Relaxed point defects in Mg3BeSe4 (I-42m)

Each is one defect in a periodic cell, named by the atoms that it adds and removes. Nearby atoms may have rearranged, and its site needn't be the most stable one. Unless it was free, the lattice is the bulk crystal's, which may come from another functional.

Be in place of one Se atom (Be7Mg18Se23, charge -5, atomic moments summing to 0.2 μB), loosely relaxed in r2SCAN:
48
Lattice="2.8837 -8.6511 -5.7115 2.8837 8.6511 -5.7115 8.6511 -2.8837 5.7115" pbc="T T T"
Mg 5.678 0.039 -10.779
Mg 8.275 0.203 -8.583
Mg 5.702 -2.218 -8.505
Be 6.177 0.705 -7.447
Se 10.112 -1.216 -7.253
Se 4.513 4.522 -7.215
Se 7.052 -4.271 -7.078
Se 4.152 -1.545 -6.556
Mg 4.206 2.042 -6.36
Mg 7.726 2.077 -6.051
Be 5.804 -5.673 -5.764
Mg 8.687 -2.763 -5.757
Be 5.766 -0.216 -5.587
Se 12.632 -0.923 -4.575
Se 9.959 1.409 -4.497
Se 7.133 4.317 -4.467
Se 4.683 6.978 -4.537
Se 7.111 -6.984 -4.436
Se 4.532 -4.446 -4.364
Se 10.278 -4.236 -4.36
Se 7.202 -1.376 -4.203
Se 4.528 1.176 -3.998
Mg 3.03 -5.929 -2.939
Mg 8.65 -5.544 -2.919
Mg 5.852 -2.95 -2.769
Mg 12.151 -2.843 -2.84
Mg 11.311 2.861 -2.791
Mg 5.787 2.981 -2.754
Mg 2.758 -0.017 -2.657
Mg 8.828 -0.043 -2.714
Se 9.833 -7.251 -1.442
Se 4.295 -1.572 -1.3
Se 10.254 -1.577 -1.258
Se 7.412 -4.15 -1.228
Se 1.467 1.622 -1.185
Se 7.444 1.646 -1.248
Se 9.96 4.355 -1.24
Be 8.414 -8.496 -0.177
Be 2.977 -2.99 -0.086
Be 8.776 -2.83 -0.04
Mg 5.813 0.083 0.013
Be 8.727 3.016 0.17
Mg 11.26 -5.983 0.271
Se 7.411 -1.475 1.323
Se 9.83 -4.189 1.493
Se 10.036 1.798 1.455
Mg 5.769 -2.871 2.779
Mg 8.749 0.177 2.856

One interstitial Be atom (Be17Mg48Se64, charge +2), relaxed in r2SCAN:
129
Lattice="0 -11.5348 -11.4229 -11.5348 0 -11.4229 11.5348 0 -11.4229" pbc="T T T"
Se 1.313 -10.222 -29.879
Be 0.019 -11.533 -28.56
Be 5.754 -11.532 -28.56
Se -1.316 -10.216 -27.232
Se 4.462 -10.225 -27.233
Se 1.311 -7.05 -27.238
Mg 0.058 -8.673 -25.765
Mg 2.886 -11.533 -25.698
Se 7.348 -9.959 -24.165
Se -4.187 -9.941 -24.165
Se 1.554 -9.945 -24.159
Se 4.198 -7.342 -24.163
Se 1.615 -4.162 -24.197
Se -1.621 -7.205 -24.098
Mg 5.78 -11.519 -22.851
Be 2.916 -8.663 -22.851
Be -2.88 -8.737 -22.848
Be -2.88 -5.766 -22.843
Mg 0.227 -5.767 -22.842
Se -4.138 -7.205 -21.591
Se -1.621 -4.324 -21.592
Se 4.2 -9.972 -21.53
Se 9.956 -9.956 -21.524
Se -7.318 -9.94 -21.528
Se -1.577 -9.938 -21.523
Se 1.619 -7.374 -21.491
Se 7.346 -7.342 -21.526
Se 4.195 -4.188 -21.526
Se 1.557 -1.589 -21.529
Mg -8.648 -11.533 -19.993
Mg 2.886 -11.533 -19.988
Mg 8.657 -11.52 -19.992
Mg 0.019 -8.664 -19.969
Mg 5.774 -8.652 -20.002
Mg 2.922 -5.764 -19.977
Mg -5.819 -8.67 -19.926
Mg 0.058 -2.859 -19.926
Mg -2.88 -5.764 -19.785
Se -4.443 -10.212 -18.458
Se 7.069 -10.237 -18.468
Se -7.075 -7.051 -18.452
Se 4.466 -7.09 -18.454
Se 10.227 -7.073 -18.459
Se 1.314 -4.479 -18.451
Se 7.079 -4.458 -18.458
Se -1.319 -1.318 -18.458
Se 4.459 -1.309 -18.457
Se 1.318 -10.229 -18.448
Se -1.29 -7.116 -18.414
Se -4.471 -4.414 -18.414
Mg 8.655 -8.671 -17.181
Be 5.768 -5.771 -17.166
Be 0.007 -11.534 -17.136
Be 5.766 -11.533 -17.135
Mg -8.648 -8.653 -17.132
Mg -2.882 -8.671 -17.08
Mg 2.886 -8.654 -17.13
Be -5.767 -5.76 -17.106
Be 0.006 -5.771 -17.105
Mg -2.879 -2.859 -17.08
Mg 2.887 -2.878 -17.131
Se 10.246 -4.418 -15.85
Se -1.294 -10.239 -15.797
Se 4.457 -10.231 -15.815
Se -4.458 -7.07 -15.807
Se 1.305 -7.086 -15.81
Se 7.061 -7.113 -15.85
Se -1.304 -4.46 -15.807
Se 4.463 -4.481 -15.814
Se -7.067 -4.444 -15.811
Se -4.468 -1.292 -15.796
Se 1.311 -1.306 -15.809
Se 7.088 -1.315 -15.808
Mg 8.654 -5.766 -14.48
Mg -2.884 -11.52 -14.276
Mg 2.885 -11.533 -14.278
Mg -0.002 -8.651 -14.264
Mg 5.754 -8.662 -14.295
Mg -5.761 -8.65 -14.274
Mg -8.613 -5.768 -14.29
Mg -2.881 -5.765 -14.267
Mg 2.852 -5.762 -14.289
Mg -5.761 -2.88 -14.264
Mg -0.002 -2.881 -14.274
Mg 5.715 -2.859 -14.341
Mg -2.878 -0.01 -14.275
Se 4.158 -7.367 -12.773
Se 1.571 -9.972 -12.734
Se -1.571 -7.338 -12.739
Se 7.395 -4.324 -12.675
Se -4.192 -4.192 -12.74
Se 1.574 -4.188 -12.739
Se -7.333 -1.558 -12.734
Se -1.576 -1.571 -12.741
Se 4.218 -1.587 -12.736
Se 9.96 -1.588 -12.742
Mg -0.006 -11.517 -11.411
Be 2.858 -8.661 -11.42
Be -2.881 -8.641 -11.425
Mg -5.755 -5.766 -11.42
Mg -0.007 -5.765 -11.419
Mg 5.548 -5.762 -11.419
Be -8.62 -2.869 -11.421
Be -2.882 -2.89 -11.425
Be 2.856 -2.868 -11.428
Be 8.654 -2.791 -11.425
Mg -5.755 -0.012 -11.411
Mg -0.008 -0.012 -11.428
Se 1.577 -7.343 -10.103
Se -1.575 -4.19 -10.103
Se 4.154 -4.156 -10.067
Se -4.184 -1.574 -10.101
Se 1.571 -1.56 -10.107
Se 7.351 -1.592 -10.101
Mg -0.001 -8.65 -8.57
Mg -2.882 -5.766 -8.577
Mg 2.851 -5.766 -8.554
Mg -5.762 -2.881 -8.57
Mg -0.003 -2.88 -8.58
Mg -2.885 -0.01 -8.569
Mg 5.755 -2.867 -8.546
Se 1.305 -4.441 -7.031
Se -1.298 -1.294 -7.045
Se 4.454 -1.303 -7.025
Mg -2.883 -2.86 -5.758
Be 0.004 -5.76 -5.744
Mg 2.885 -2.878 -5.708
Se 1.314 -1.301 -4.392
Mg 0.017 -2.869 -2.873
